Relaxed structures from a DFT study of the Σ5 (210) twin boundary in B20 CoSi

They can include metastable forms and reference structures, such as a clean host or a free molecule. Learned potentials proposed many of the starting structures, and made any amorphous part.

One form of the boundary (48 Co and 48 Si atoms, net moment 2.5 μB), relaxed in r2SCAN:
96
Lattice="4.3824 0 0 0 9.7993 0 0 0 23.9351" pbc="T T T"
Co 4.237 2.449 0.738
Si 3.371 7.286 0.731
Co 3.311 4.993 0.912
Si 4.197 0.035 0.963
Si 1.99 1.645 1.062
Co 1.128 6.541 1.175
Si 1.167 4.241 1.33
Co 2.05 9.049 1.316
Si 3.365 3.375 2.677
Co 4.221 8.312 2.739
Co 3.325 1.084 2.802
Si 4.161 5.958 2.954
Co 1.108 2.613 3.061
Si 2.038 7.558 3.093
Si 1.156 0.31 3.249
Co 2.039 5.162 3.286
Co 4.259 4.362 4.663
Si 3.37 9.272 4.758
Co 2.092 1.284 5.026
Si 4.213 2.067 5.008
Si 2.082 3.579 4.957
Si 1.144 6.243 5.121
Co 3.311 7.006 5.106
Co 1.137 8.577 5.058
Si 1 0.467 6.765
Co 1.062 2.868 6.869
Co 0.139 5.423 6.955
Si 0.156 7.791 7.014
Si 2.422 6.224 7.186
Co 3.33 1.276 7.267
Si 3.229 3.588 7.303
Co 2.365 8.559 7.437
Si 1.033 4.453 8.755
Co 0.136 9.279 8.768
Co 1.06 6.792 8.95
Si 0.207 1.92 8.991
Si 2.387 0.322 9.124
Co 3.272 5.237 9.221
Co 2.339 2.711 9.334
Si 3.203 7.536 9.4
Co 0.149 3.422 10.739
Si 1.021 8.408 10.735
Co 1.062 0.912 10.897
Si 0.201 5.804 10.991
Si 2.385 4.208 11.096
Co 3.255 9.162 11.151
Si 3.205 1.662 11.34
Co 2.334 6.605 11.308
Si 1.011 2.513 12.699
Co 0.145 7.351 12.705
Co 1.071 4.806 12.88
Si 0.186 9.764 12.93
Si 2.392 8.154 13.03
Co 3.254 3.258 13.143
Co 2.333 0.75 13.283
Si 3.215 5.558 13.298
Si 1.018 6.424 14.645
Co 0.161 1.487 14.706
Co 1.057 8.715 14.769
Si 0.222 3.841 14.922
Co 3.275 7.186 15.029
Si 2.345 2.241 15.061
Si 3.226 9.489 15.216
Co 2.343 4.638 15.254
Co 0.123 5.437 16.63
Si 1.012 0.527 16.725
Si 2.301 6.22 16.925
Co 3.246 1.223 17.026
Si 0.17 7.732 16.976
Co 2.29 8.515 16.993
Co 1.072 2.793 17.074
Si 3.239 3.556 17.089
Si 3.382 9.332 18.733
Co 3.32 6.931 18.837
Co 4.243 4.376 18.922
Si 4.226 2.008 18.981
Si 1.96 3.576 19.153
Co 1.053 8.523 19.235
Si 1.154 6.211 19.271
Co 2.017 1.24 19.404
Co 4.246 0.52 20.735
Si 3.349 5.346 20.722
Co 3.322 3.007 20.917
Si 4.175 7.88 20.959
Si 1.996 9.478 21.092
Co 1.111 4.563 21.189
Co 2.044 7.088 21.302
Si 1.18 2.263 21.368
Si 3.362 1.391 22.702
Co 4.234 6.378 22.706
Co 3.321 8.887 22.865
Si 4.181 3.995 22.959
Co 1.127 0.637 23.118
Si 1.998 5.591 23.064
Co 2.049 3.194 23.276
Si 1.178 8.137 23.308

One form of the boundary (94 Co and 94 Si atoms, net moment 12.5 μB), relaxed in r2SCAN:
188
Lattice="8.7648 0 0 0 9.7993 0 0 0 23.6893" pbc="T T T"
Si 3.978 0.518 0.408
Si 8.355 0.532 0.396
Co 0.483 5.486 0.446
Co 4.852 5.484 0.473
Co 3.929 8.018 0.605
Co 8.292 8.03 0.562
Si 0.43 3.089 0.657
Si 4.812 3.104 0.656
Si 2.623 4.7 0.779
Si 6.997 4.674 0.773
Co 1.751 9.59 0.841
Co 6.116 9.582 0.846
Co 2.678 2.287 1.041
Co 7.038 2.299 1.016
Si 1.784 7.279 1.014
Si 6.147 7.279 1.037
Si 8.335 6.417 2.324
Co 0.506 1.558 2.4
Co 4.842 1.586 2.406
Co 8.329 4.115 2.545
Si 4.04 6.412 2.523
Si 0.37 9 2.542
Co 3.921 4.116 2.556
Si 6.962 0.793 2.748
Si 4.75 9.023 2.67
Si 2.674 0.723 2.849
Co 6.181 5.641 2.769
Co 1.758 5.667 2.808
Co 2.661 8.169 2.947
Si 1.778 3.347 3.003
Co 6.98 8.178 2.983
Si 6.145 3.38 3.071
Si 8.361 2.45 4.236
Co 0.425 7.466 4.175
Si 3.945 2.408 4.259
Co 8.263 0.137 4.479
Si 0.535 5.229 4.662
Co 4.821 5.621 4.7
Co 6.127 1.738 4.844
Si 2.739 6.689 4.819
Si 7.009 6.658 4.83
Si 1.884 9.163 4.85
Si 6.081 9.173 4.815
Co 1.763 1.689 4.852
Co 2.655 4.262 4.885
Co 7.215 4.284 4.905
Si 4.744 7.314 6.288
Co 8.256 2.326 6.436
Co 3.865 2.379 6.435
Si 0.397 7.366 6.419
Si 3.959 4.741 6.645
Co 4.85 9.588 6.618
Si 1.716 3.142 6.695
Si 6.084 3.18 6.65
Co 0.488 9.633 6.667
Si 8.292 4.664 6.792
Co 2.655 8.056 6.782
Co 6.999 8.065 6.769
Si 2.652 0.567 6.935
Si 6.984 0.564 6.902
Co 1.672 5.537 6.931
Co 6.123 5.562 6.934
Si 4.792 1.439 8.324
Si 0.41 1.426 8.355
Co 3.901 6.261 8.351
Co 8.286 6.279 8.369
Co 4.834 3.743 8.528
Co 0.461 3.719 8.568
Si 3.976 8.658 8.57
Si 8.341 8.673 8.572
Si 1.773 7.068 8.696
Si 6.139 7.085 8.68
Co 2.645 2.196 8.772
Co 7.017 2.204 8.763
Co 1.758 9.456 8.921
Co 6.125 9.47 8.917
Si 2.595 4.486 8.95
Si 6.955 4.497 8.976
Co 3.925 0.385 10.315
Co 8.292 0.384 10.313
Si 0.401 5.357 10.311
Si 4.779 5.356 10.297
Si 8.34 2.773 10.547
Co 0.449 7.658 10.475
Co 4.834 7.654 10.481
Si 3.961 2.775 10.556
Si 1.786 1.179 10.652
Si 6.151 1.187 10.659
Co 2.637 6.109 10.722
Co 7.015 6.11 10.732
Co 1.732 3.581 10.901
Co 6.095 3.572 10.901
Si 2.598 8.412 10.909
Si 6.97 8.41 10.909
Si 0.41 9.267 12.24
Co 3.912 4.316 12.317
Co 8.282 4.314 12.29
Si 4.786 9.281 12.253
Co 0.473 1.769 12.407
Co 4.836 1.781 12.45
Si 3.952 6.695 12.501
Si 8.335 6.71 12.502
Si 1.768 5.125 12.618
Si 6.142 5.099 12.623
Co 2.649 0.217 12.691
Co 7.014 0.21 12.686
Si 2.618 2.52 12.881
Si 6.981 2.52 12.859
Co 1.726 7.501 12.861
Co 6.087 7.512 12.886
Si 0.43 3.382 14.168
Co 8.259 8.242 14.245
Co 3.923 8.214 14.25
Si 8.395 0.799 14.387
Si 4.725 3.387 14.368
Co 0.436 5.684 14.389
Co 4.844 5.683 14.4
Si 4.015 0.776 14.515
Co 2.583 4.158 14.614
Si 1.802 9.006 14.593
Co 7.007 4.133 14.653
Si 6.091 9.077 14.693
Co 1.785 1.621 14.828
Co 6.104 1.63 14.792
Si 6.987 6.452 14.847
Si 2.62 6.42 14.915
Co 8.34 2.334 16.02
Si 0.403 7.349 16.08
Si 4.82 7.391 16.104
Co 0.502 9.662 16.324
Co 3.944 4.179 16.545
Si 8.23 4.571 16.507
Si 2.683 0.626 16.66
Si 6.881 0.637 16.695
Si 1.756 3.141 16.674
Si 6.026 3.11 16.664
Co 1.55 5.516 16.75
Co 6.11 5.538 16.73
Co 2.638 8.062 16.689
Co 7.002 8.111 16.697
Si 4.021 2.485 18.133
Si 8.368 2.433 18.264
Co 4.9 7.42 18.28
Co 0.508 7.473 18.28
Co 3.915 0.211 18.463
Co 8.276 0.166 18.511
Si 4.806 5.058 18.489
Si 2.681 6.619 18.495
Si 7.049 6.658 18.539
Co 1.766 1.734 18.613
Co 6.11 1.744 18.626
Si 0.473 5.135 18.637
Si 1.781 9.235 18.747
Co 2.642 4.237 18.779
Co 7.093 4.262 18.776
Si 6.113 9.232 18.779
Co 0.479 3.52 20.214
Co 4.864 3.538 20.195
Si 3.973 8.361 20.168
Si 8.355 8.374 20.2
Si 0.424 1.127 20.417
Si 4.789 1.142 20.415
Co 3.931 6.056 20.373
Co 8.304 6.08 20.413
Si 2.626 2.714 20.524
Si 6.992 2.731 20.54
Co 1.748 7.595 20.608
Co 6.12 7.604 20.617
Co 2.64 0.33 20.762
Co 7.006 0.344 20.766
Si 1.81 5.302 20.821
Si 6.17 5.313 20.795
Si 3.986 4.443 22.142
Si 8.364 4.442 22.156
Co 0.473 9.416 22.158
Co 4.84 9.414 22.16
Co 3.931 2.145 22.325
Co 8.316 2.141 22.319
Si 0.425 7.026 22.391
Si 4.804 7.024 22.401
Si 2.614 8.612 22.504
Si 6.979 8.62 22.497
Co 1.75 3.689 22.577
Co 6.128 3.69 22.567
Co 2.67 6.228 22.745
Co 7.033 6.218 22.746
Si 1.795 1.389 22.753
Si 6.167 1.387 22.753

One form of the boundary (48 Co and 48 Si atoms, net moment 3.6 μB), relaxed in r2SCAN:
96
Lattice="4.3824 0 0 0 9.7993 0 0 0 23.8219" pbc="T T T"
Co 1.108 2.564 0.693
Si 0.235 7.39 0.655
Si 1.06 0.17 0.892
Co 0.19 5.083 0.86
Si 3.244 1.772 1.023
Co 2.386 6.645 1.098
Co 3.295 9.18 1.233
Si 2.422 4.343 1.289
Co 1.092 8.419 2.609
Si 0.228 3.472 2.664
Co 0.198 1.196 2.761
Si 1.035 6.042 2.882
Si 3.286 7.682 2.978
Co 2.342 2.752 3.072
Si 2.405 0.42 3.183
Co 3.308 5.254 3.228
Si 0.241 9.315 4.565
Si 2.375 6.412 4.942
Co 0.169 7.057 4.919
Co 2.387 8.63 4.936
Co 3.354 1.323 4.98
Si 1.152 2.071 4.999
Si 3.306 3.664 4.959
Co 1.109 4.509 5.021
Co 3.228 5.26 6.678
Si 4.165 0.478 6.831
Co 4.251 2.801 6.879
Si 3.278 7.691 6.905
Si 1.051 6.083 7.007
Co 2.005 1.24 7.165
Si 1.971 3.515 7.299
Co 1.071 8.428 7.252
Si 4.149 4.38 8.661
Co 3.284 9.187 8.671
Co 4.179 6.67 8.835
Si 3.322 1.796 8.92
Si 1.144 0.169 9.024
Co 1.993 5.116 9.079
Co 1.08 2.587 9.235
Si 1.941 7.411 9.244
Co 3.277 3.323 10.633
Si 4.147 8.272 10.612
Co 4.195 0.784 10.793
Si 3.318 5.71 10.863
Si 1.132 4.121 10.985
Co 2.001 9.027 11.031
Si 1.957 1.541 11.225
Co 1.085 6.499 11.212
Si 4.147 2.409 12.566
Co 3.274 7.235 12.604
Co 4.192 4.716 12.771
Si 3.322 9.629 12.803
Si 1.139 8.027 12.934
Co 1.996 3.154 13.009
Co 1.088 0.619 13.144
Si 1.961 5.456 13.2
Co 3.29 1.38 14.52
Si 4.154 6.327 14.575
Co 4.184 8.603 14.672
Si 3.347 3.758 14.793
Si 1.097 2.118 14.889
Co 2.041 7.048 14.983
Co 1.075 4.545 15.139
Si 1.978 9.379 15.094
Si 4.142 0.484 16.476
Co 1.995 1.17 16.847
Co 4.213 2.742 16.83
Si 2.008 3.388 16.853
Co 3.273 5.29 16.932
Si 1.076 6.135 16.87
Si 3.23 7.728 16.91
Co 1.029 8.477 16.891
Co 1.155 4.539 18.589
Si 0.217 9.321 18.742
Si 1.104 2.108 18.816
Co 0.131 6.998 18.79
Si 3.331 3.717 18.918
Co 2.377 8.559 19.076
Co 3.312 1.372 19.163
Si 2.411 6.284 19.21
Co 1.098 0.612 20.582
Si 0.233 5.419 20.572
Co 0.203 3.129 20.746
Si 1.06 8.003 20.831
Si 3.238 9.63 20.935
Co 2.389 4.683 20.99
Co 3.302 7.212 21.146
Si 2.441 2.389 21.155
Si 0.236 1.527 22.523
Co 1.105 6.476 22.544
Co 0.187 9.016 22.704
Si 1.064 4.089 22.774
Co 2.381 0.773 22.942
Si 3.25 5.678 22.896
Co 3.298 3.3 23.123
Si 2.426 8.259 23.136

The cleaved cell (56 Co and 56 Si atoms, net moment 11.1 μB), relaxed in r2SCAN:
112
Lattice="4.3824 0 0 0 9.7993 0 0 0 40.7716" pbc="T T F"
Si 0.434 7.308 7.229
Co 3.888 2.419 7.353
Si 3.889 4.761 7.437
Si 1.729 3.168 7.474
Co 0.458 9.589 7.512
Si 2.605 0.547 7.671
Co 2.667 8.034 7.737
Co 1.679 5.527 7.88
Si 0.426 1.429 9.15
Co 3.891 6.233 9.252
Co 0.456 3.736 9.395
Si 3.973 8.66 9.446
Si 1.752 7.066 9.576
Co 2.668 2.201 9.68
Si 2.576 4.488 9.801
Co 1.746 9.481 9.787
Co 3.909 0.374 11.175
Si 0.402 5.368 11.188
Si 3.97 2.772 11.435
Co 0.448 7.676 11.363
Si 1.77 1.181 11.54
Co 2.636 6.113 11.608
Co 1.717 3.577 11.752
Si 2.59 8.411 11.791
Si 0.403 9.273 13.138
Co 3.916 4.307 13.158
Co 0.45 1.773 13.317
Si 3.961 6.7 13.384
Si 1.773 5.106 13.505
Co 2.641 0.228 13.565
Co 1.723 7.493 13.731
Si 2.595 2.53 13.752
Si 0.402 3.389 15.1
Co 3.913 8.234 15.114
Si 3.967 0.814 15.348
Co 0.446 5.695 15.285
Co 2.64 4.146 15.533
Si 1.764 9.031 15.46
Co 1.728 1.612 15.685
Si 2.592 6.449 15.701
Si 0.387 7.311 17.039
Co 3.937 2.338 17.078
Si 3.96 4.736 17.314
Co 0.449 9.606 17.256
Si 1.769 3.133 17.42
Co 2.647 8.076 17.465
Si 2.6 0.567 17.668
Co 1.717 5.537 17.657
Si 0.449 1.436 19.089
Co 3.864 6.274 19.095
Co 0.438 3.738 19.205
Co 2.668 2.178 19.344
Si 1.702 7.131 19.257
Si 3.908 8.652 19.344
Si 2.596 4.434 19.596
Co 1.685 9.457 19.605
Co 0.564 7.429 21.143
Co 3.926 0.198 21.21
Si 3.973 2.543 21.186
Si 0.469 5.034 21.219
Si 2.726 6.543 21.4
Co 1.709 1.771 21.596
Si 1.777 9.272 21.817
Co 2.629 4.286 21.852
Si 3.979 8.369 23.037
Co 0.461 3.556 23.122
Si 0.412 1.145 23.337
Co 3.961 6.056 23.261
Si 2.591 2.727 23.512
Co 1.749 7.619 23.5
Co 2.678 0.35 23.689
Si 1.786 5.327 23.734
Si 3.974 4.451 25.068
Co 0.47 9.416 25.065
Co 3.939 2.143 25.256
Si 0.428 7.039 25.299
Si 2.617 8.616 25.416
Co 1.735 3.697 25.512
Co 2.665 6.241 25.644
Si 1.787 1.391 25.685
Si 3.983 0.529 27.018
Co 0.47 5.501 27.034
Co 3.935 8.028 27.199
Si 0.418 3.108 27.278
Si 2.617 4.707 27.389
Co 1.743 9.571 27.449
Co 2.66 2.306 27.623
Si 1.792 7.273 27.63
Co 0.477 1.573 29.023
Si 3.987 6.412 28.979
Co 3.94 4.116 29.166
Si 0.425 8.98 29.23
Si 2.606 0.77 29.337
Co 1.746 5.677 29.408
Si 1.791 3.368 29.587
Co 2.667 8.172 29.594
Si 4.001 2.487 30.974
Co 0.45 7.481 30.983
Co 3.909 0.2 31.093
Si 0.443 5.066 31.196
Si 2.605 6.66 31.325
Co 1.739 1.736 31.378
Co 2.686 4.233 31.521
Si 1.768 9.229 31.622
Co 0.516 3.527 32.893
Co 3.91 6.035 33.034
Si 3.973 8.346 33.1
Si 0.465 1.168 33.3
Si 2.688 2.761 33.336
Co 1.736 7.59 33.259
Co 2.689 0.419 33.42
Si 1.761 5.309 33.543
